Relaxed structures from a DFT study of the aqueous oxidation of the Ge-Si bond of GeH-Si at a corner of a ten-atom cage cut from silicon and capped with H, as on a (111) face, with Si elsewhere (a cluster model of SiGe) by peracetic acid; 3 further explicit waters

They can include metastable forms and fragments. Learned potentials proposed many of the starting structures.

The reactants' complex (2 C, 1 Ge, 26 H, 6 O and 9 Si atoms, singlet), relaxed in B3LYP-D4 in a continuum of water:
44
pbc="F F F"
Si 1.407 3.789 -0.392
Si 2.004 3.537 1.864
Si 0.061 3.54 3.184
Si -1.372 1.796 2.535
Si -1.938 2.061 0.272
Si -0.007 2.039 -1.066
Si 1.111 -0.009 -0.825
Ge 1.697 -0.302 1.478
Si 3.131 1.498 2.144
Si -0.271 -0.252 2.843
O -1.339 -3.693 -2.714
O -1.763 -2.466 -3.312
C -2.38 -1.638 -2.441
C -2.816 -0.383 -3.133
O -2.529 -1.892 -1.263
O -1.104 -3.601 0.461
O 1.262 -3.519 -2.753
O 1.543 -3.957 -0.106
H 0.712 5.093 -0.582
H 2.633 3.8 -1.238
H 2.887 4.667 2.277
H -0.642 4.845 3.034
H 0.428 3.383 4.62
H -2.611 1.836 3.366
H -2.644 3.361 0.092
H -2.868 0.978 -0.146
H -0.394 2.24 -2.493
H 2.349 -0.011 -1.653
H 0.249 -1.123 -1.286
H 2.443 -1.645 1.678
H 4.371 1.484 1.32
H 3.528 1.326 3.569
H -1.177 -1.379 2.484
H 0.109 -0.418 4.273
H 1.476 -3.679 -1.794
H -3.748 -0.026 -2.677
H -2.036 0.378 -2.972
H -2.94 -0.534 -4.213
H -1.248 -3.1 1.278
H -1.557 -3.074 -0.234
H 1.665 -4.255 -3.237
H -0.327 -3.613 -2.765
H 2.049 -3.285 0.377
H 0.598 -3.797 0.147

The products' complex (2 C, 1 Ge, 26 H, 6 O and 9 Si atoms, singlet), relaxed in B3LYP-D4 in a continuum of water:
44
pbc="F F F"
Si -3.113 -0.22 3.361
Si -1.205 1.15 3.31
Si 0.763 -0.111 3.579
Si 0.877 -2.034 2.231
Si -1.104 -3.276 2.379
Si -2.936 -1.943 1.774
Si -2.69 -1.071 -0.393
Ge -1.096 0.729 -0.515
Si -1.258 2.313 1.275
Si 1.28 -1.414 -0.004
O 0.615 0.062 -0.317
O 2.16 -0.548 -3.198
C 1.109 0.072 -3.698
C -0.023 -0.847 -4.05
O 1.066 1.292 -3.848
O 2.474 2.138 -0.315
O 3.991 1.054 -2.268
O 1.05 3.57 -2.209
H -4.321 0.61 3.096
H -3.265 -0.833 4.71
H -1.281 2.136 4.429
H 1.942 0.759 3.306
H 0.836 -0.523 5.01
H 2.013 -2.877 2.711
H -1.015 -4.462 1.483
H -1.316 -3.768 3.77
H -4.179 -2.768 1.798
H -3.98 -0.47 -0.832
H -2.315 -2.137 -1.361
H -1.079 1.367 -1.917
H -0.15 3.298 1.162
H -2.553 3.035 1.146
H 2.744 -1.298 -0.226
H 0.732 -2.444 -0.928
H 1.839 1.393 -0.225
H -0.801 -0.309 -4.605
H 0.347 -1.703 -4.634
H -0.45 -1.246 -3.116
H 1.991 2.766 -0.9
H 3.521 1.47 -1.494
H 2.879 0.102 -2.883
H 4.723 0.546 -1.885
H 0.134 3.646 -1.901
H 1.043 2.794 -2.808

An intermediate (2 C, 1 Ge, 26 H, 6 O and 9 Si atoms, singlet), relaxed in B3LYP-D4 in a continuum of water:
44
pbc="F F F"
Si 0.541 -4.915 0.351
Si -0.536 -3.803 2.115
Si 1.04 -2.54 3.307
Si 1.919 -0.89 1.887
Si 3.138 -2.085 0.274
Si 1.661 -3.371 -1.017
Si 0.09 -1.898 -1.937
Ge -1.09 -0.699 -0.229
Si -2.111 -2.314 1.224
Si 0.337 0.785 1.029
O -0.915 2.206 0.324
O -0.59 3.477 0.93
C 0.06 4.324 0.128
C 0.336 5.626 0.821
O 0.373 4.079 -1.027
O -1.907 1.627 -3.344
O 0.505 2.051 -2.815
O -2.884 2.756 -1.354
H -0.45 -5.684 -0.455
H 1.518 -5.898 0.901
H -1.218 -4.804 2.988
H 2.078 -3.455 3.869
H 0.348 -1.92 4.477
H 2.964 -0.187 2.711
H 3.856 -1.153 -0.647
H 4.18 -2.979 0.863
H 2.374 -4.1 -2.109
H 0.787 -0.935 -2.839
H -0.897 -2.638 -2.775
H -2.27 0.013 -0.94
H -2.819 -1.611 2.332
H -3.144 -3.065 0.456
H 1.437 1.57 0.399
H -0.073 1.208 2.397
H -2.192 2.526 -0.664
H -0.232 6.416 0.305
H 1.407 5.857 0.719
H 0.052 5.6 1.879
H -0.877 1.751 -3.154
H -2.096 0.673 -3.292
H 0.944 1.259 -2.465
H 0.463 2.694 -2.064
H -2.396 2.087 -2.516
H -3.712 2.357 -1.045

A reactant or product on its own (1 Ge, 16 H, 1 O and 9 Si atoms, singlet), relaxed in B3LYP-D4 in a continuum of water:
27
pbc="F F F"
O 0.827 -0.151 -2.506
Si 0.863 -1.76 -2.193
Si -0.512 -2.344 -0.373
Si -2.461 -1.03 -0.333
Si -2.095 1.204 0.307
Si -0.831 1.316 2.283
Si 1.184 0.133 2.049
Si 0.664 -2.118 1.643
Si 2.485 1.042 0.318
Ge 1.215 1.445 -1.688
Si -0.947 2.423 -1.335
H 2.257 -2.212 -1.915
H 0.389 -2.465 -3.414
H -0.913 -3.775 -0.534
H -3.113 -1.056 -1.672
H -3.418 -1.625 0.643
H -3.424 1.844 0.536
H -0.557 2.743 2.613
H -1.602 0.725 3.412
H 1.968 0.234 3.315
H -0.155 -2.624 2.781
H 1.914 -2.926 1.584
H 3.64 0.16 -0.002
H 3.009 2.37 0.739
H 2.057 2.185 -2.751
H -0.765 3.829 -0.879
H -1.681 2.433 -2.629
